Relaxed structures from a DFT study of interstitial H in amorphous In-Ga-Zn oxide (In:Ga:Zn = 2:1:2)

They can include metastable forms and reference structures, such as a clean host or a free molecule. Learned potentials proposed many of the starting structures, and made any amorphous part.

A periodic cell (Ga14HIn28O91Zn28, charge +1), relaxed in r2SCAN:
162
Lattice="12.6937 0 0 0 12.6937 0 0 0 12.6937" pbc="T T T"
Zn 12.169 4.334 0.068
O 9.983 0.31 0.176
In 10.425 9.117 0.201
O 3.913 6.353 0.339
Zn 6.757 9.914 0.263
O 8.773 10.504 0.408
Ga 5.684 6.584 0.489
O 6.982 8.02 0.463
O 0.386 12.57 0.558
In 2.729 4.773 1.148
O 2.799 1.762 1.152
Ga 4.633 2.058 1.321
O 2.412 9.014 1.299
In 1.101 10.661 1.253
O 5.815 11.258 1.347
In 11.532 1.146 1.425
Ga 9.073 11.95 1.547
O 4.637 3.873 1.554
O 11.829 5.16 1.737
In 12.279 7.291 1.702
In 8.138 2.787 1.77
O 12.014 9.679 1.771
O 10.079 7.843 1.874
O 7.943 0.724 2.073
O 1.631 6.505 2.075
In 8.202 7.074 2.058
O 6.308 6.147 2.167
O 10.175 2.708 2.331
In 4.048 10.644 2.315
O 5.161 1.013 2.725
O 10.564 12.167 2.716
Ga 2.839 7.814 2.761
O 4.527 8.703 2.752
Ga 6.47 12.291 2.831
Ga 10.656 4.396 2.928
O 2.214 11.458 2.891
In 1.969 1.713 3.023
O 2.083 3.808 2.953
O 12.68 1.413 3.131
O 8.048 11.258 3.127
O 7.165 3.64 3.283
O 9.251 5.564 3.252
In 5.275 4.663 3.434
Zn 11.34 10.433 3.459
In 0.912 5.303 3.716
O 3.792 6.384 3.837
O 12.236 7.05 3.796
O 7.659 8.179 3.751
Zn 10.282 7.234 4.024
In 5.698 7.614 4.044
In 9.218 0.448 4.063
O 5.151 11.466 4.07
O 1.98 8.564 4.34
O 11.845 4.226 4.423
Zn 11.898 2.255 4.616
In 8.424 9.889 4.623
O 10.325 9.113 4.656
Zn 1.856 10.703 4.669
In 4.749 0.842 4.811
O 7.226 0.864 4.816
O 4.958 3.034 4.849
O 2.651 1.117 4.913
Zn 6.952 2.794 4.982
Zn 0.039 8.514 5.026
O 10.064 1.998 5.101
Zn 8.21 5.435 5.062
O 6.313 5.832 5.072
O 12.566 10.563 5.056
O 9.462 11.763 5.649
O 9.935 6.116 5.739
O 1.302 5.622 5.77
In 2.977 7.299 5.753
O 4.923 8.297 5.965
O 7.113 10.434 6.122
In 4.986 10.487 6.185
O 2.95 10.813 6.223
O 0.058 1.63 6.312
O 7.981 3.807 6.297
In 11.894 5.384 6.314
Ga 1.904 1.604 6.505
Zn 4.347 3.795 6.507
Ga 9.519 2.826 6.603
O 12.009 7.578 6.596
In 7.526 12.533 6.619
O 5.319 12.621 6.639
In 11.217 11.14 6.671
O 3.826 5.661 6.858
Zn 5.779 6.67 6.892
H 12.317 2.145 7.017
O 7.893 7.743 7.13
In 9.996 7.694 7.114
O 2.438 3.242 7.155
O 10.93 3.744 7.374
Ga 2.149 5.061 7.515
O 2.073 8.144 7.499
O 8.556 1.644 7.726
O 5.253 2.561 7.667
Zn 2.092 10.19 7.81
O 10.055 9.684 7.851
In 7.808 9.652 8.044
O 2.298 0.717 8.081
Zn 4.389 0.797 8.112
O 0.192 10.695 8.144
Zn 0.365 7.589 8.192
In 7.005 3.401 8.302
O 6.406 5.478 8.312
O 0.54 5.609 8.323
O 11.121 12.632 8.254
O 8.221 11.787 8.455
O 5.912 10.588 8.552
Zn 0.49 12.556 8.681
Zn 7.922 6.589 8.819
Ga 9.569 0.629 8.964
O 9.941 6.445 8.971
Zn 2.338 2.666 9.202
O 4.667 7.389 9.267
Zn 2.856 7.928 9.271
Zn 11.358 9.979 9.333
In 10.473 4.266 9.36
O 2.954 4.728 9.366
O 3.137 9.923 9.455
O 8.431 4.123 9.644
O 5.481 0.577 9.721
O 0.518 3.196 9.711
O 12.054 8.178 9.729
O 7.329 8.395 9.736
Ga 6.808 12.004 9.721
In 4.898 5.446 9.85
O 10.486 2.109 10.025
In 5.318 9.243 10.015
O 5.772 3.536 10.341
In 1.139 5.202 10.427
O 8.466 0.39 10.521
O 0.464 0.433 10.572
Ga 10.895 6.987 10.644
Ga 12.232 2.054 10.701
O 3.159 1.926 10.787
Ga 4.988 1.972 10.843
O 11.574 5.24 10.905
O 1.956 7.225 10.854
O 10.824 10.575 11.134
Zn 7.379 4.219 11.314
Zn 0.609 8.557 11.253
Zn 2.969 10.494 11.258
O 6.521 11.046 11.285
Zn 7.687 7.503 11.374
Zn 9.217 11.621 11.502
O 6.417 5.927 11.552
O 9.527 7.694 11.601
Zn 12.313 11.685 11.618
Zn 9.341 1.815 11.69
O 1.047 10.316 11.786
O 4.476 9.204 11.902
In 2.059 0.779 12.158
Zn 5.262 12.164 12.348
O 1.374 4.499 12.352
O 12.01 7.699 12.387
Zn 3.079 7.96 12.413
O 5.52 1.426 12.529
O 11.889 2.449 12.463
O 8.426 3.251 12.526
O 3.344 11.872 12.529

A periodic cell (Ga14HIn28O91Zn28, charge +1), relaxed in HSE06:
162
Lattice="12.6937 0 0 0 12.6937 0 0 0 12.6937" pbc="T T T"
Zn 12.187 4.337 0.062
O 9.985 0.324 0.198
In 10.43 9.11 0.196
Zn 6.783 9.932 0.277
O 3.929 6.372 0.377
O 8.804 10.508 0.442
Ga 5.702 6.577 0.489
O 6.982 8.027 0.473
O 0.399 12.551 0.559
O 2.801 1.719 1.185
In 2.72 4.817 1.16
In 1.104 10.635 1.245
Ga 4.622 2.061 1.34
O 2.435 9.011 1.29
In 11.545 1.142 1.418
O 5.804 11.256 1.367
O 4.591 3.872 1.589
Ga 9.088 11.958 1.568
O 11.811 5.182 1.716
In 12.257 7.294 1.705
In 8.167 2.765 1.774
O 12.021 9.671 1.771
O 10.064 7.847 1.857
O 7.958 0.718 2.097
O 1.613 6.522 2.089
In 8.195 7.099 2.076
O 6.324 6.143 2.163
O 10.194 2.736 2.311
In 4.05 10.636 2.325
O 5.19 1.027 2.737
O 10.561 12.171 2.739
Ga 2.832 7.819 2.764
O 4.51 8.715 2.796
Ga 6.474 12.295 2.835
O 2.03 3.841 2.928
Ga 10.649 4.423 2.91
O 2.213 11.399 2.882
In 1.949 1.773 3.03
O 12.68 1.415 3.118
O 8.044 11.262 3.152
O 7.17 3.628 3.257
O 9.246 5.585 3.257
In 5.298 4.662 3.428
Zn 11.325 10.421 3.459
In 0.891 5.328 3.721
O 7.624 8.197 3.749
O 3.794 6.381 3.83
O 12.216 7.054 3.791
Zn 10.271 7.236 4.042
In 5.683 7.599 4.044
In 9.211 0.409 4.096
O 5.14 11.479 4.066
O 1.962 8.537 4.348
O 11.828 4.244 4.409
Zn 11.873 2.267 4.585
O 10.29 9.116 4.642
In 8.398 9.883 4.639
Zn 1.828 10.677 4.663
In 4.747 0.856 4.803
O 7.23 0.852 4.837
O 4.97 3.038 4.843
O 2.659 1.157 4.895
Zn 6.965 2.785 4.96
Zn 0.024 8.499 5.039
O 10.051 1.984 5.091
Zn 8.212 5.428 5.068
O 6.311 5.829 5.064
O 12.54 10.543 5.072
In 2.972 7.297 5.747
O 9.448 11.741 5.674
O 1.278 5.612 5.77
O 9.926 6.123 5.756
O 4.908 8.296 5.95
O 7.085 10.432 6.133
In 4.969 10.489 6.098
O 2.947 10.787 6.202
O 0.071 1.688 6.284
O 7.988 3.794 6.287
In 11.876 5.379 6.304
Ga 1.907 1.619 6.494
Zn 4.348 3.781 6.505
Ga 9.523 2.815 6.595
O 11.989 7.558 6.604
In 7.503 12.522 6.63
O 5.302 12.611 6.62
In 11.206 11.13 6.686
O 3.812 5.659 6.838
Zn 5.738 6.646 6.881
H 12.333 2.204 6.982
In 9.992 7.687 7.14
O 7.907 7.78 7.135
O 2.451 3.245 7.152
O 10.917 3.755 7.372
Ga 2.146 5.056 7.51
O 2.065 8.121 7.493
O 8.567 1.645 7.72
O 5.273 2.56 7.667
Zn 2.09 10.171 7.797
O 10.056 9.679 7.859
O 2.295 0.727 8.062
Zn 4.414 0.788 8.116
In 7.809 9.669 8.056
O 0.19 10.699 8.148
Zn 0.359 7.563 8.188
O 11.126 12.644 8.229
In 7.015 3.401 8.289
O 6.409 5.468 8.301
O 0.552 5.596 8.328
O 8.22 11.8 8.448
O 5.952 10.605 8.618
Zn 0.486 12.563 8.678
Zn 7.895 6.62 8.803
Ga 9.581 0.634 8.951
O 9.917 6.433 8.976
Zn 2.342 2.662 9.206
O 4.676 7.367 9.256
Zn 2.867 7.918 9.261
Zn 11.362 9.965 9.34
In 10.453 4.263 9.357
O 2.963 4.735 9.36
O 3.153 9.907 9.43
O 8.426 4.078 9.644
O 5.503 0.589 9.733
O 0.538 3.199 9.731
O 12.048 8.161 9.728
O 7.325 8.392 9.739
Ga 6.824 12.006 9.745
In 4.907 5.432 9.835
O 10.507 2.12 10.026
In 5.315 9.218 9.989
O 5.755 3.542 10.347
In 1.152 5.198 10.422
O 8.509 0.382 10.508
O 0.47 0.435 10.574
Ga 10.886 6.976 10.637
Ga 12.245 2.057 10.707
O 3.157 1.919 10.796
O 1.964 7.222 10.846
Ga 4.983 1.975 10.854
O 11.567 5.234 10.884
O 10.836 10.577 11.143
Zn 2.975 10.489 11.233
Zn 7.373 4.207 11.312
Zn 0.601 8.532 11.256
O 6.592 11.097 11.338
Zn 7.69 7.517 11.388
Zn 9.227 11.62 11.526
O 6.424 5.928 11.556
O 9.533 7.709 11.586
Zn 12.343 11.672 11.613
Zn 9.338 1.812 11.678
O 1.062 10.291 11.787
O 4.488 9.208 11.862
In 2.068 0.774 12.171
O 1.389 4.54 12.353
O 12.002 7.697 12.397
Zn 3.103 7.961 12.404
Zn 5.278 12.177 12.363
O 5.505 1.447 12.544
O 11.939 2.442 12.473
O 8.401 3.224 12.532
O 3.36 11.886 12.472

A periodic cell (Ga14HIn28O91Zn28, net moment 1 μB), relaxed in r2SCAN:
162
Lattice="12.6937 0 0 0 12.6937 0 0 0 12.6937" pbc="T T T"
Zn 12.153 4.388 0.092
O 10.02 0.341 0.192
In 10.428 9.126 0.215
O 3.884 6.324 0.32
Zn 6.811 9.965 0.303
O 6.957 8.063 0.449
O 8.775 10.548 0.419
Ga 5.644 6.636 0.458
O 0.386 12.587 0.592
O 2.774 1.743 1.221
In 2.725 4.736 1.166
In 1.112 10.639 1.234
O 2.031 8.749 1.252
Ga 4.606 2.049 1.365
O 5.862 11.306 1.381
In 11.56 1.176 1.491
O 4.638 3.864 1.573
Ga 9.1 11.989 1.56
In 12.396 7.327 1.673
O 11.968 9.731 1.74
In 8.095 2.829 1.772
O 11.842 5.133 1.811
O 10.074 7.814 1.855
O 7.946 0.759 2.039
O 6.277 6.184 2.138
O 1.645 6.381 2.139
In 8.181 7.092 2.054
O 10.107 2.665 2.399
In 4.138 10.754 2.438
O 4.415 8.741 2.637
O 10.598 12.207 2.719
O 5.166 1.009 2.761
Ga 2.765 7.8 2.756
O 2.23 11.379 2.882
Ga 6.543 12.357 2.873
O 2.129 3.799 3.015
Ga 10.648 4.341 2.981
In 1.933 1.731 3.105
O 9.239 5.543 3.231
O 8.111 11.32 3.152
O 12.632 1.495 3.253
O 7.138 3.672 3.295
In 5.26 4.703 3.442
Zn 11.339 10.437 3.452
In 0.845 5.235 3.733
O 7.574 8.299 3.66
O 3.822 6.428 3.842
O 12.258 7.083 3.76
Zn 10.311 7.231 3.943
In 5.642 7.682 3.977
In 9.318 0.555 4.058
O 5.244 11.487 4.127
O 1.987 8.555 4.361
O 11.795 4.2 4.499
O 10.31 9.103 4.597
In 8.444 9.918 4.625
Zn 1.875 10.678 4.698
O 7.307 0.903 4.796
In 4.757 0.845 4.852
O 2.679 1.034 4.932
O 4.948 3.046 4.853
Zn 12.092 2.153 5.021
Zn 6.931 2.815 4.99
Zn 8.22 5.443 5.031
O 6.337 5.894 5.024
Zn 0.031 8.521 5.031
O 12.592 10.552 5.008
O 10.201 1.999 5.213
H 0.84 2.872 5.51
O 9.912 6.188 5.701
O 9.552 11.859 5.658
O 1.262 5.649 5.767
In 2.981 7.295 5.78
O 4.931 8.325 5.944
O 7.173 10.472 6.144
O 3.003 10.857 6.23
O 7.991 3.814 6.284
In 11.853 5.428 6.342
In 5.037 10.504 6.326
O 0.025 0.775 6.496
Ga 1.771 1.425 6.505
Zn 4.244 3.773 6.487
Ga 9.541 2.861 6.646
O 11.997 7.599 6.593
In 11.411 11.47 6.613
In 7.609 12.562 6.606
O 5.399 12.668 6.668
Zn 5.918 6.752 6.82
O 3.763 5.635 6.871
O 2.297 3.187 7.06
O 7.846 7.756 7.134
In 9.977 7.778 7.064
O 10.869 3.857 7.419
Ga 2.075 5.021 7.487
O 2.047 8.202 7.481
O 5.221 2.622 7.673
O 8.567 1.674 7.761
O 9.999 9.738 7.795
Zn 2.09 10.261 7.81
Zn 4.403 0.849 8.106
In 7.826 9.68 8.079
O 0.224 10.805 8.098
O 2.39 0.778 8.151
Zn 0.34 7.644 8.199
In 6.987 3.45 8.282
O 6.384 5.518 8.277
O 0.512 5.649 8.328
O 5.864 10.554 8.531
O 8.141 11.836 8.507
Zn 0.417 0.014 8.632
O 10.989 12.427 8.576
Zn 7.924 6.601 8.829
O 9.932 6.5 8.954
Ga 9.488 0.647 9.062
Zn 2.279 2.619 9.202
Zn 11.282 10.166 9.244
O 2.907 4.656 9.328
O 4.613 7.394 9.303
Zn 2.817 7.968 9.254
In 10.445 4.313 9.4
O 3.132 9.952 9.451
O 8.391 4.194 9.64
O 0.478 3.216 9.75
O 12 8.301 9.693
O 7.297 8.414 9.743
Ga 6.74 12.014 9.75
O 5.441 0.605 9.751
In 4.846 5.436 9.776
O 10.436 2.153 10.08
In 5.287 9.236 10.056
O 5.741 3.558 10.343
In 1.114 5.207 10.42
O 8.39 0.407 10.613
O 0.448 0.482 10.583
Ga 10.883 7.062 10.604
Ga 12.19 2.083 10.749
O 1.878 7.231 10.8
O 3.121 1.982 10.856
Ga 4.948 2.002 10.874
O 11.549 5.3 10.918
Zn 0.56 8.615 11.21
O 10.83 10.582 11.162
Zn 7.341 4.257 11.314
Zn 2.955 10.497 11.265
O 6.406 11.006 11.275
Zn 7.682 7.515 11.375
O 6.398 5.964 11.539
Zn 9.273 11.661 11.513
O 9.516 7.74 11.588
Zn 12.305 11.723 11.613
Zn 9.326 1.839 11.758
O 1.037 10.357 11.771
O 4.355 9.154 11.916
In 2.045 0.791 12.195
O 1.355 4.539 12.365
O 12.009 7.711 12.375
Zn 2.966 7.894 12.402
Zn 5.231 12.172 12.386
O 11.87 2.49 12.517
O 8.4 3.302 12.535
O 5.484 1.434 12.556
O 3.318 11.867 12.566

A periodic cell (Ga14HIn28O91Zn28, net moment 1 μB), relaxed in HSE06:
162
Lattice="12.6937 0 0 0 12.6937 0 0 0 12.6937" pbc="T T T"
Zn 12.205 4.342 0.123
O 9.999 0.353 0.2
In 10.457 9.144 0.226
Zn 6.798 10.04 0.299
O 8.789 10.552 0.388
Ga 5.68 6.693 0.538
O 3.911 6.41 0.563
O 6.958 8.165 0.602
O 0.381 12.534 0.551
O 2.788 1.685 1.245
In 2.702 4.782 1.181
O 2.138 8.769 1.239
In 1.13 10.588 1.222
Ga 4.605 2.04 1.349
O 5.799 11.325 1.406
In 11.554 1.131 1.488
O 4.584 3.854 1.523
Ga 9.092 11.967 1.549
In 8.146 2.781 1.748
In 12.29 7.277 1.707
O 11.99 9.686 1.742
O 11.846 5.089 1.845
O 10.057 7.821 1.849
O 7.975 0.73 2.071
In 8.186 7.107 2.117
O 6.279 6.231 2.247
O 1.588 6.406 2.153
O 10.133 2.66 2.399
In 4.124 10.724 2.505
Ga 2.774 7.787 2.743
O 4.425 8.737 2.734
O 10.585 12.161 2.711
O 5.231 1.065 2.755
O 2.21 11.331 2.888
Ga 6.538 12.352 2.877
Ga 10.662 4.311 3.04
In 1.908 1.738 3.066
O 2.114 3.808 3.055
O 8.064 11.239 3.106
O 7.161 3.697 3.209
O 12.633 1.457 3.254
In 5.264 4.666 3.329
O 9.27 5.544 3.285
Zn 11.322 10.383 3.448
In 0.805 5.254 3.727
O 12.19 7.054 3.786
O 3.812 6.391 3.872
O 7.593 8.135 3.856
In 5.61 7.614 4.007
In 9.315 0.476 4.054
Zn 10.262 7.248 4.056
O 5.221 11.53 4.148
O 1.986 8.543 4.364
O 11.841 4.123 4.552
O 10.245 9.141 4.623
In 8.354 9.898 4.635
Zn 1.835 10.661 4.715
In 4.758 0.89 4.804
O 7.32 0.861 4.75
O 4.998 3.078 4.811
O 2.693 1.023 4.852
Zn 7.001 2.766 4.856
Zn 12.064 2.019 5.023
Zn 8.192 5.404 5.028
Zn 0.062 8.456 5.049
O 12.547 10.49 5.042
O 10.167 1.916 5.214
O 6.236 5.759 5.165
H 2.262 3.557 5.483
O 9.452 11.774 5.637
O 1.262 5.756 5.722
O 9.865 6.166 5.773
In 2.981 7.325 5.8
O 4.921 8.351 5.961
O 8.015 3.757 6.21
O 7.096 10.467 6.169
Zn 4.926 4.353 6.254
In 11.821 5.396 6.334
O 2.95 10.886 6.275
O 1.982 3.29 6.368
In 4.979 10.575 6.384
Ga 1.894 1.362 6.469
O 5.415 0.109 6.648
O 0.139 0.956 6.551
Ga 9.557 2.815 6.628
O 11.944 7.58 6.608
In 11.193 11.11 6.626
In 7.575 12.551 6.575
Zn 6.102 6.997 6.837
O 3.705 5.667 6.972
In 9.958 7.692 7.186
O 7.864 7.836 7.209
O 10.818 3.846 7.442
Ga 2.013 4.94 7.373
O 2.018 8.194 7.49
O 5.232 3.081 7.711
O 8.506 1.705 7.763
Zn 2.008 10.251 7.85
O 9.996 9.686 7.852
Zn 4.606 1.228 8.019
O 2.662 1.125 8.084
In 7.796 9.73 8.123
O 0.125 10.81 8.106
O 0.456 5.559 8.249
O 6.474 5.565 8.172
Zn 0.34 7.552 8.178
In 7.144 3.494 8.251
Zn 0.047 0.116 8.448
O 10.818 12.454 8.36
O 5.804 10.546 8.548
O 8.051 11.852 8.488
Ga 9.403 0.642 9.04
O 9.89 6.478 9.023
Zn 7.884 6.649 8.977
O 2.728 4.432 9.132
In 4.674 5.21 9.237
Zn 2.839 7.916 9.239
O 4.606 7.249 9.35
Zn 11.341 10.035 9.306
Zn 2.161 2.485 9.383
In 10.427 4.278 9.429
O 3.116 9.887 9.438
O 5.569 0.82 9.672
O 8.382 4.191 9.711
O 12.037 8.201 9.708
O 0.385 3.185 9.781
O 7.286 8.44 9.805
Ga 6.662 12.048 9.756
In 5.262 9.153 10.024
O 10.392 2.112 10.094
O 0.396 0.459 10.438
O 5.597 3.704 10.427
In 1.067 5.152 10.377
O 8.377 0.347 10.602
Ga 10.885 7.029 10.658
Ga 12.13 2.019 10.78
O 1.895 7.128 10.773
Ga 4.944 2.071 10.904
O 11.536 5.265 10.93
O 3.115 1.951 10.965
O 10.874 10.578 11.15
Zn 0.588 8.502 11.247
Zn 2.962 10.44 11.257
O 6.326 11.056 11.271
Zn 7.248 4.294 11.357
Zn 7.712 7.62 11.517
O 9.55 7.868 11.54
Zn 9.327 11.652 11.505
Zn 12.407 11.671 11.522
Zn 9.218 1.791 11.729
O 6.646 6.032 11.816
O 1.05 10.262 11.768
O 4.37 9.099 11.868
In 2.026 0.757 12.237
O 1.387 4.559 12.344
O 11.997 7.654 12.402
Zn 3.002 7.837 12.381
Zn 5.173 12.185 12.415
O 5.486 1.434 12.549
O 8.32 3.238 12.513
O 3.279 11.835 12.529
O 11.98 2.437 12.555

A periodic cell (Ga14HIn28O91Zn28, charge -1), relaxed in r2SCAN:
162
Lattice="12.6937 0 0 0 12.6937 0 0 0 12.6937" pbc="T T T"
Zn 12.149 4.379 0.051
O 9.996 0.364 0.189
In 10.423 9.136 0.217
O 3.878 6.311 0.287
Zn 6.808 9.985 0.312
O 6.93 8.08 0.447
O 8.757 10.567 0.428
Ga 5.629 6.644 0.466
O 0.38 12.577 0.554
O 2.778 1.738 1.242
In 2.728 4.724 1.157
In 1.118 10.65 1.221
O 1.977 8.722 1.259
In 11.555 1.186 1.433
Ga 4.608 2.045 1.383
O 5.87 11.324 1.404
O 4.646 3.863 1.581
In 12.45 7.375 1.646
Ga 9.089 12.007 1.566
O 11.813 5.219 1.708
O 11.976 9.748 1.735
In 8.113 2.833 1.793
O 10.052 7.865 1.864
O 7.94 0.769 2.044
O 6.265 6.198 2.143
O 1.668 6.371 2.135
In 8.162 7.14 2.05
O 10.14 2.736 2.344
In 4.153 10.758 2.461
O 4.407 8.738 2.627
O 10.6 12.212 2.706
O 5.166 1.017 2.789
Ga 2.761 7.802 2.766
Ga 10.635 4.44 2.884
O 2.238 11.362 2.877
Ga 6.555 12.38 2.914
O 2.121 3.81 3.004
In 1.942 1.749 3.139
O 12.64 1.487 3.152
O 9.206 5.592 3.196
O 8.125 11.337 3.183
O 7.151 3.673 3.32
Zn 11.349 10.446 3.449
In 5.265 4.701 3.452
In 0.866 5.264 3.739
O 12.275 7.121 3.728
O 7.545 8.338 3.656
O 3.823 6.428 3.846
Zn 10.326 7.246 3.921
In 5.633 7.683 3.989
In 9.356 0.512 4.099
O 5.247 11.49 4.144
O 11.75 4.327 4.404
O 1.989 8.551 4.366
O 10.322 9.109 4.582
In 8.461 9.918 4.645
Zn 1.874 10.694 4.705
O 7.338 0.894 4.793
Zn 12.088 2.337 4.804
In 4.712 0.84 4.878
O 4.936 3.044 4.853
O 2.649 1.014 4.953
Zn 6.915 2.795 5.011
Zn 8.222 5.426 5.012
O 6.339 5.889 5.026
Zn 0.016 8.54 5.032
O 12.602 10.561 5.003
O 10.257 1.994 5.191
H 0.796 2.724 5.48
O 9.903 6.197 5.678
O 9.589 11.844 5.705
O 1.274 5.646 5.77
In 2.978 7.296 5.786
O 4.928 8.323 5.947
O 7.174 10.469 6.147
O 3.008 10.812 6.232
O 8.023 3.794 6.274
In 11.86 5.431 6.318
In 5.04 10.496 6.343
Ga 1.651 1.542 6.486
Zn 4.259 3.762 6.515
Ga 9.579 2.837 6.626
O 11.983 7.592 6.584
In 7.612 12.558 6.611
In 11.496 11.54 6.651
O 5.411 12.657 6.665
O 0.079 0.581 6.781
Zn 5.894 6.722 6.832
O 3.793 5.649 6.87
O 7.803 7.736 7.135
In 9.952 7.744 7.077
O 2.387 3.212 7.171
O 10.876 3.873 7.401
Ga 2.1 5.031 7.508
O 2.048 8.172 7.495
O 5.321 2.594 7.617
O 8.624 1.638 7.736
O 9.928 9.664 7.839
Zn 2.089 10.225 7.808
O 2.451 0.814 8.107
Zn 4.406 0.872 8.083
In 7.8 9.666 8.083
Zn 0.318 7.661 8.196
O 0.23 10.704 8.154
In 7.029 3.45 8.284
O 6.397 5.504 8.308
O 0.524 5.663 8.328
O 5.842 10.539 8.532
O 8.098 11.831 8.516
Zn 0.589 12.633 8.62
O 10.929 12.26 8.698
Zn 7.899 6.63 8.841
O 9.895 6.472 8.969
Ga 9.483 0.593 9.065
Zn 2.305 2.618 9.185
Zn 11.224 10.188 9.243
O 4.627 7.396 9.31
Zn 2.822 7.943 9.261
In 10.455 4.298 9.388
O 2.929 4.718 9.37
O 3.137 9.936 9.456
O 0.494 3.221 9.73
O 8.413 4.116 9.675
O 11.956 8.291 9.684
O 5.422 0.609 9.752
In 4.86 5.444 9.817
O 7.284 8.42 9.767
Ga 6.714 12.017 9.759
O 10.449 2.12 10.05
In 5.27 9.239 10.074
O 5.739 3.55 10.353
In 1.119 5.21 10.415
O 8.371 0.402 10.62
O 0.488 0.46 10.552
Ga 10.865 7.053 10.611
Ga 12.211 2.052 10.69
O 1.858 7.244 10.804
O 3.114 2.01 10.875
Ga 4.941 2 10.884
O 11.547 5.295 10.902
Zn 0.53 8.628 11.169
O 10.823 10.563 11.212
Zn 7.335 4.244 11.325
Zn 2.951 10.5 11.261
O 6.371 11.005 11.28
Zn 7.674 7.513 11.387
Zn 9.285 11.673 11.52
O 6.401 5.957 11.556
O 9.504 7.716 11.615
Zn 12.323 11.708 11.562
Zn 9.317 1.856 11.725
O 1.044 10.345 11.762
O 4.331 9.149 11.935
In 2.04 0.809 12.203
O 1.36 4.535 12.358
O 12 7.726 12.36
Zn 2.937 7.888 12.406
Zn 5.216 12.174 12.407
O 11.897 2.48 12.459
O 8.391 3.294 12.546
O 5.478 1.431 12.567
O 3.305 11.871 12.564

A periodic cell (Ga14HIn28O91Zn28, charge -1), relaxed in HSE06:
162
Lattice="12.6937 0 0 0 12.6937 0 0 0 12.6937" pbc="T T T"
Zn 12.169 4.384 0.043
O 10 0.382 0.199
In 10.43 9.133 0.215
O 3.892 6.325 0.324
Zn 6.823 10.009 0.314
O 8.775 10.581 0.44
Ga 5.646 6.637 0.466
O 6.922 8.097 0.464
O 0.393 12.562 0.554
In 2.721 4.759 1.168
In 1.129 10.632 1.214
O 2.782 1.695 1.279
O 1.982 8.71 1.26
In 11.567 1.188 1.418
Ga 4.599 2.046 1.402
O 5.864 11.332 1.417
O 4.607 3.861 1.616
In 12.455 7.385 1.648
Ga 9.1 12.02 1.574
O 11.805 5.253 1.682
O 11.987 9.746 1.731
In 8.144 2.819 1.797
O 10.026 7.888 1.856
O 7.955 0.768 2.053
O 6.282 6.194 2.14
In 8.152 7.166 2.063
O 1.66 6.383 2.155
O 10.165 2.777 2.304
In 4.18 10.747 2.494
O 4.402 8.738 2.654
O 10.599 12.22 2.714
O 5.199 1.039 2.805
Ga 2.76 7.805 2.773
Ga 10.638 4.476 2.855
O 2.259 11.303 2.865
Ga 6.567 12.393 2.921
O 2.066 3.83 2.977
O 12.64 1.478 3.13
In 1.925 1.791 3.15
O 9.209 5.617 3.19
O 8.131 11.344 3.198
O 7.165 3.669 3.302
In 5.29 4.7 3.448
Zn 11.347 10.441 3.444
In 0.856 5.288 3.749
O 12.263 7.135 3.72
O 7.518 8.344 3.663
O 3.831 6.422 3.849
Zn 10.319 7.263 3.924
In 5.622 7.671 3.992
In 9.369 0.473 4.129
O 5.258 11.507 4.147
O 11.738 4.352 4.384
O 1.985 8.523 4.383
O 10.297 9.127 4.565
In 8.441 9.911 4.642
Zn 1.875 10.657 4.697
O 7.367 0.882 4.803
Zn 12.07 2.362 4.755
In 4.707 0.84 4.87
O 2.656 1.04 4.939
O 4.951 3.044 4.854
Zn 6.927 2.78 4.986
Zn 8.229 5.408 4.996
O 6.345 5.885 5.013
O 12.6 10.552 5.009
Zn 0.004 8.529 5.05
O 10.251 1.994 5.172
H 0.797 2.722 5.444
O 9.889 6.207 5.686
O 9.612 11.841 5.736
O 1.241 5.644 5.771
In 2.991 7.295 5.793
O 4.929 8.323 5.941
O 7.176 10.471 6.149
O 3.024 10.788 6.22
O 8.027 3.777 6.266
In 11.838 5.43 6.306
In 5.047 10.499 6.356
Ga 1.661 1.55 6.481
Zn 4.252 3.757 6.511
Ga 9.583 2.825 6.618
O 11.951 7.578 6.594
In 11.531 11.576 6.646
In 7.613 12.549 6.613
O 5.416 12.667 6.65
O 0.097 0.595 6.794
Zn 5.928 6.73 6.812
O 3.766 5.645 6.862
O 7.784 7.742 7.146
In 9.93 7.716 7.112
O 2.377 3.215 7.152
O 10.856 3.887 7.399
Ga 2.082 5.024 7.496
O 2.04 8.149 7.496
O 5.323 2.616 7.637
O 8.64 1.625 7.724
Zn 2.09 10.196 7.792
O 9.886 9.613 7.886
O 2.471 0.83 8.101
Zn 4.432 0.877 8.089
In 7.786 9.669 8.092
O 0.235 10.716 8.141
Zn 0.308 7.632 8.192
In 7.036 3.461 8.262
O 6.394 5.498 8.303
O 0.521 5.648 8.33
O 5.837 10.527 8.526
O 8.076 11.835 8.513
Zn 0.628 12.633 8.622
O 10.917 12.244 8.677
Zn 7.862 6.659 8.857
O 9.858 6.454 8.983
Ga 9.488 0.586 9.052
Zn 2.303 2.621 9.188
Zn 11.215 10.184 9.23
O 4.629 7.378 9.343
Zn 2.83 7.935 9.261
In 10.432 4.292 9.386
O 2.922 4.714 9.358
O 3.143 9.926 9.435
O 0.5 3.222 9.741
O 8.403 4.062 9.672
O 11.947 8.275 9.681
O 5.438 0.625 9.766
In 4.851 5.424 9.788
O 7.269 8.428 9.779
Ga 6.725 12.031 9.778
O 10.461 2.117 10.053
In 5.262 9.235 10.063
O 5.707 3.566 10.375
In 1.123 5.205 10.407
O 8.394 0.383 10.61
O 0.492 0.462 10.551
Ga 10.852 7.046 10.605
Ga 12.218 2.051 10.691
O 1.854 7.237 10.798
O 3.105 2.007 10.888
Ga 4.927 2.007 10.898
O 11.534 5.29 10.882
Zn 0.514 8.605 11.172
Zn 2.945 10.495 11.24
O 10.844 10.561 11.217
Zn 7.322 4.237 11.323
O 6.371 11.016 11.284
Zn 7.674 7.541 11.413
Zn 9.318 11.676 11.536
O 6.425 5.965 11.569
O 9.508 7.737 11.604
Zn 12.356 11.695 11.559
Zn 9.298 1.852 11.707
O 1.053 10.317 11.768
O 4.323 9.154 11.907
In 2.042 0.814 12.22
O 1.377 4.572 12.355
O 11.991 7.721 12.374
Zn 2.949 7.882 12.4
Zn 5.207 12.179 12.416
O 11.953 2.474 12.464
O 8.357 3.265 12.549
O 3.301 11.886 12.513
O 5.456 1.442 12.58
